Relaxed structures: K2LaO6At

Films of K2LaO6At with (110) faces were cut to different thicknesses. Each has the bulk's composition, and bare surfaces. Indices refer to the conventional cell of the ordered crystal (Fm-3m). The in-plane lattice was held at the bulk's, and all atoms relaxed.

The (110) surface of K2LaO6At (Fm-3m), 6.1 Å film, relaxed in HSE06 (VASP):
20
Lattice="6.1176 0 0 0 8.6516 0 0 0 18.8811" pbc="T T F"
O 1.572 0 6.799
O 4.546 0 6.799
K 0 1.89 7.862
K 0 6.761 7.862
At 3.059 0 7.98
La 3.059 4.326 8.026
O 3.059 2.021 8.069
O 3.059 6.63 8.069
O 1.323 4.326 9.324
O 4.795 4.326 9.324
O 1.736 0 9.557
O 4.381 0 9.557
O 0 2.304 10.812
O 0 6.347 10.812
La 0 0 10.855
At 0 4.326 10.901
K 3.059 2.435 11.019
K 3.059 6.216 11.019
O 1.487 4.326 12.082
O 4.631 4.326 12.082

The (110) surface of K2LaO6At (Fm-3m), 6.1 Å film, relaxed in PBEsol (VASP):
20
Lattice="6.1156 0 0 0 8.6487 0 0 0 18.8811" pbc="T T F"
O 1.543 0 6.804
O 4.572 0 6.804
K 0 1.885 7.937
K 0 6.763 7.937
At 3.058 0 7.982
La 3.058 4.324 7.977
O 3.058 2.05 8.067
O 3.058 6.598 8.067
O 1.336 4.324 9.288
O 4.78 4.324 9.288
O 1.722 0 9.593
O 4.393 0 9.593
O 0 2.274 10.814
O 0 6.375 10.814
La 0 0 10.904
K 3.058 2.439 10.944
At 0 4.324 10.899
K 3.058 6.21 10.944
O 1.514 4.324 12.077
O 4.601 4.324 12.077

The (110) surface of K2LaO6At (Fm-3m), 6.1 Å film, relaxed in r2SCAN (VASP):
20
Lattice="6.1325 0 0 0 8.6727 0 0 0 18.8811" pbc="T T F"
O 1.563 0 6.807
O 4.57 0 6.807
K 0 1.889 7.936
K 0 6.783 7.936
At 3.066 0 7.985
La 3.066 4.336 7.976
O 3.066 2.038 8.077
O 3.066 6.634 8.077
O 1.334 4.336 9.296
O 4.798 4.336 9.296
O 1.732 0 9.585
O 4.401 0 9.585
O 0 2.298 10.804
O 0 6.375 10.804
La 0 0 10.905
K 3.066 2.447 10.945
At 0 4.336 10.896
K 3.066 6.226 10.945
O 1.503 4.336 12.074
O 4.629 4.336 12.074

The (110) surface of K2LaO6At (Fm-3m), 9.2 Å film, relaxed in HSE06 (VASP):
30
Lattice="6.1176 0 0 0 8.6516 0 0 0 21.9389" pbc="T T F"
O 1.611 0 6.608
O 4.507 0 6.608
K 0 1.75 7.707
K 0 6.901 7.707
At 3.059 0 7.843
O 3.059 2.064 7.945
O 3.059 6.588 7.945
La 3.059 4.326 8.125
O 1.691 0 9.345
O 4.427 0 9.345
O 1.379 4.326 9.556
O 4.739 4.326 9.556
La 0 0 10.969
K 3.059 1.926 10.969
O 0 2.389 10.969
At 0 4.326 10.969
O 0 6.263 10.969
K 3.059 6.725 10.969
O 1.379 4.326 12.383
O 4.739 4.326 12.383
O 1.691 0 12.594
O 4.427 0 12.594
La 3.059 4.326 13.814
O 3.059 2.064 13.994
O 3.059 6.588 13.994
At 3.059 0 14.096
K 0 1.75 14.231
K 0 6.901 14.231
O 1.611 0 15.331
O 4.507 0 15.331

The (110) surface of K2LaO6At (Fm-3m), 9.2 Å film, relaxed in PBEsol (VASP):
30
Lattice="6.1156 0 0 0 8.6487 0 0 0 21.9389" pbc="T T F"
O 1.582 0 6.6
O 4.534 0 6.6
At 3.058 0 7.833
K 0 1.744 7.775
K 0 6.905 7.775
O 3.058 2.09 7.94
O 3.058 6.558 7.94
La 3.058 4.324 8.099
O 1.673 0 9.364
O 4.442 0 9.364
O 1.392 4.324 9.534
O 4.723 4.324 9.534
La 0 0 10.969
K 3.058 1.931 10.969
O 0 2.362 10.969
At 0 4.324 10.969
O 0 6.286 10.969
K 3.058 6.718 10.969
O 1.392 4.324 12.405
O 4.723 4.324 12.405
O 1.673 0 12.575
O 4.442 0 12.575
La 3.058 4.324 13.84
O 3.058 2.09 13.999
O 3.058 6.558 13.999
At 3.058 0 14.106
K 0 1.744 14.164
K 0 6.905 14.164
O 1.582 0 15.339
O 4.534 0 15.339

The (110) surface of K2LaO6At (Fm-3m), 9.2 Å film, relaxed in r2SCAN (VASP):
30
Lattice="6.1325 0 0 0 8.6727 0 0 0 21.9389" pbc="T T F"
O 1.599 0 6.602
O 4.534 0 6.602
At 3.066 0 7.832
K 0 1.758 7.775
K 0 6.915 7.775
O 3.066 2.081 7.945
O 3.066 6.592 7.945
La 3.066 4.336 8.093
O 1.687 0 9.352
O 4.446 0 9.352
O 1.387 4.336 9.543
O 4.745 4.336 9.543
La 0 0 10.969
K 3.066 1.947 10.969
O 0 2.383 10.969
At 0 4.336 10.969
O 0 6.29 10.969
K 3.066 6.725 10.969
O 1.387 4.336 12.396
O 4.745 4.336 12.396
O 1.687 0 12.587
O 4.446 0 12.587
La 3.066 4.336 13.846
O 3.066 2.081 13.994
O 3.066 6.592 13.994
At 3.066 0 14.107
K 0 1.758 14.164
K 0 6.915 14.164
O 1.599 0 15.337
O 4.534 0 15.337
